Relaxed point defects in Zr4BN3 (Pm-3m)

Each is one defect in a periodic cell, named by the atoms that it adds and removes. Nearby atoms may have rearranged, and its site needn't be the most stable one. Unless it was free, the lattice is the bulk crystal's, which may come from another functional.

Sb in place of one Zr atom (B9N27SbZr35), relaxed in PBEsol:
72
Lattice="0 -4.6192 -9.2383 -9.2383 0 4.6192 -4.6192 9.2383 0" pbc="T T T"
N -4.603 -4.609 -6.935
Zr -4.599 -2.304 -6.927
B -2.26 -2.31 -6.925
N -4.605 -0.011 -6.931
Zr -2.294 0.019 -6.927
B -6.93 2.305 -6.928
Zr -4.614 2.274 -6.929
Zr -6.921 4.598 -6.925
N -4.618 4.589 -6.925
Zr -9.236 0.042 -4.662
N -9.232 -2.305 -4.65
Zr -6.924 -2.309 -4.641
N -4.616 -2.307 -4.618
Zr -2.307 -2.307 -4.595
N -11.535 -0.004 -4.61
N -6.931 -0.005 -4.617
Zr -4.614 0.014 -4.611
N -2.303 -0.006 -4.624
Zr -11.538 2.315 -4.612
N -9.234 2.315 -4.616
Zr -6.925 2.312 -4.618
N -4.617 2.308 -4.619
Zr -2.313 2.308 -4.624
N -11.548 4.629 -4.612
Zr -9.237 4.61 -4.625
N -6.92 4.628 -4.619
Zr -4.615 4.581 -4.574
N -4.618 6.928 -4.585
Sb -9.235 -2.309 -2.309
B -6.971 -2.306 -2.311
Zr -4.633 -2.311 -2.309
N -9.232 0.035 -2.311
Zr -6.93 0.025 -2.31
N -4.628 -0.006 -2.301
Zr -2.307 0.002 -2.309
B -11.544 2.312 -2.308
Zr -9.236 2.349 -2.307
B -6.92 2.318 -2.308
Zr -4.616 2.313 -2.309
B -2.308 2.31 -2.312
Zr -11.556 4.604 -2.309
N -9.246 4.634 -2.305
Zr -6.923 4.628 -2.307
N -4.618 4.621 -2.3
B -6.944 6.93 -2.302
Zr -4.621 6.927 -2.273
Zr -9.235 0.037 0.047
N -6.929 0 -0.005
Zr -4.616 0.002 0.001
N -2.303 0.003 0.007
N -9.231 2.322 -0.008
Zr -6.917 2.312 -0.004
N -4.602 2.312 0.008
Zr -2.302 2.308 -0.021
N -11.553 4.628 -0.006
Zr -9.24 4.618 0.013
N -6.926 4.621 0.001
Zr -4.61 4.623 -0.011
Zr -11.549 6.934 0.024
N -9.249 6.931 -0.006
Zr -6.933 6.93 0.007
N -4.62 6.92 0.01
Zr -4.615 9.207 -0.044
N -9.235 0.002 2.311
Zr -6.924 0.002 2.312
Zr -9.23 2.315 2.276
B -6.907 2.312 2.305
Zr -11.544 4.621 2.311
N -9.233 4.622 2.302
Zr -6.928 4.615 2.309
B -11.543 6.932 2.314
Zr -9.235 6.93 2.312

Sb in place of one B atom (B8N27SbZr36), relaxed in PBEsol:
72
Lattice="0 -4.6192 -9.2383 -9.2383 0 4.6192 -4.6192 9.2383 0" pbc="T T T"
N -2.308 -0.013 -9.229
Zr -4.645 -2.31 -6.956
B -2.393 -2.326 -6.932
N -4.63 -0.006 -6.929
Zr -2.334 -0.028 -6.925
B -6.926 2.312 -6.926
Zr -4.626 2.289 -6.926
Zr -6.947 4.61 -6.93
N -4.637 4.598 -6.923
Zr -6.932 -2.302 -4.838
N -9.258 -2.312 -4.639
N -4.608 -2.307 -4.635
Zr -2.305 -2.308 -4.618
Zr -9.23 -0.008 -4.611
N -6.929 0.023 -4.641
Zr -4.626 -0.005 -4.613
N -2.306 -0.005 -4.613
Zr -11.543 2.283 -4.588
N -9.231 2.313 -4.611
Zr -6.923 2.335 -4.629
N -4.615 2.311 -4.618
Zr -2.308 2.289 -4.607
Zr -13.847 4.625 -4.609
N -11.544 4.604 -4.625
Zr -9.244 4.631 -4.608
N -6.927 4.629 -4.622
Zr -4.606 4.628 -4.621
N -4.623 6.931 -4.601
Zr -9.455 -2.314 -2.315
Sb -6.925 -2.308 -2.308
N -9.252 0.01 -2.308
N -4.594 0.024 -2.313
Zr -2.283 0.013 -2.307
Zr -6.92 0.222 -2.315
B -11.549 2.224 -2.29
Zr -9.235 2.312 -2.308
Zr -4.606 2.334 -2.31
B -2.305 2.311 -2.309
B -6.92 2.399 -2.327
Zr -11.552 4.401 -2.302
N -9.218 4.614 -2.308
N -4.601 4.629 -2.306
Zr -6.896 4.651 -2.31
Zr -9.015 6.937 -2.302
B -6.838 6.949 -2.303
Zr -4.586 6.932 -2.28
Zr -9.224 -0.008 -0.008
N -6.925 0.019 0.008
Zr -4.623 -0.002 -0.009
N -2.307 0.002 0.001
N -9.239 2.311 -0.006
Zr -6.927 2.341 -0.029
N -4.624 2.313 -0.013
Zr -2.328 2.31 -0.009
N -11.539 4.6 0.024
Zr -9.238 4.631 -0.005
N -6.924 4.636 -0.007
Zr -4.616 4.621 0.001
N -9.212 6.936 0.023
Zr -6.902 6.932 0.011
N -4.608 6.928 0.016
Zr -11.539 6.924 0.221
B -6.943 2.316 2.224
N -9.228 0.006 2.309
Zr -6.926 0.002 2.311
Zr -9.246 2.314 2.288
Zr -11.543 4.611 2.333
N -9.235 4.622 2.31
Zr -6.927 4.631 2.288
Zr -9.224 6.929 2.334
N -9.242 9.236 2.311
B -11.526 6.926 2.398

Sb in place of one N atom (B9N26SbZr36), relaxed in PBEsol:
72
Lattice="0 -4.6192 -9.2383 -9.2383 0 4.6192 -4.6192 9.2383 0" pbc="T T T"
Zr -4.62 -2.31 -6.921
B -2.307 -2.312 -6.924
N -4.616 0.002 -6.928
Zr -2.306 -0.017 -6.896
B -6.924 2.316 -6.931
Zr -4.612 2.314 -6.934
Zr -6.925 4.621 -6.927
N -4.623 4.618 -6.898
N -9.258 -2.288 -4.619
N -4.591 -2.271 -4.619
Zr -2.273 -2.29 -4.617
Zr -6.924 -2.045 -4.626
Zr -9.234 0.002 -4.618
Zr -4.583 0.027 -4.624
N -2.311 0.002 -4.616
N -6.91 0.091 -4.631
Zr -11.546 2.049 -4.61
N -9.212 2.292 -4.617
Zr -6.891 2.311 -4.622
N -4.596 2.319 -4.613
Zr -2.297 2.283 -4.599
Sb -11.544 4.622 -4.618
Zr -8.943 4.623 -4.623
N -6.809 4.634 -4.609
Zr -4.638 4.623 -4.594
Zr -9.233 -2.311 -2.319
B -6.923 -2.292 -2.301
Zr -4.616 -2.314 -2.32
N -9.236 0.002 -2.318
Zr -6.928 0.021 -2.299
N -4.629 0.007 -2.327
Zr -2.333 -0.002 -2.328
B -11.542 2.293 -2.288
Zr -9.231 2.318 -2.313
B -6.922 2.321 -2.315
Zr -4.616 2.312 -2.308
B -2.309 2.302 -2.302
N -9.209 4.623 -2.273
Zr -6.898 4.626 -2.289
N -4.603 4.616 -2.289
B -6.925 6.931 -2.308
Zr -4.615 6.937 -2.298
Zr -11.534 4.616 -2.046
N -6.943 0.009 -0.088
N -9.221 -2.3 0.003
Zr -9.277 0 -0.025
Zr -4.594 0 -0.023
N -2.423 -0.01 -0.008
Zr -0.288 -0.002 0.006
N -9.235 2.311 0.001
Zr -6.934 2.34 -0.017
N -4.635 2.304 -0.003
Zr -2.341 2.312 0.005
N -2.321 4.532 0.015
Zr -9.192 4.623 0.028
N -6.92 4.621 0
Zr -4.649 4.597 0.008
Zr -11.544 6.931 0.001
N -9.249 6.923 -0.001
Zr -6.959 6.913 0
N -4.64 6.894 0.002
N -11.526 4.614 0.09
Zr -6.936 0.007 2.048
N -9.261 0 2.276
N -4.609 0.005 2.281
Zr -9.239 2.305 2.316
B -6.928 2.331 2.291
Zr -11.541 4.602 2.302
N -9.234 4.621 2.32
Zr -6.926 4.639 2.279
B -11.546 6.915 2.303
Zr -9.237 6.934 2.322
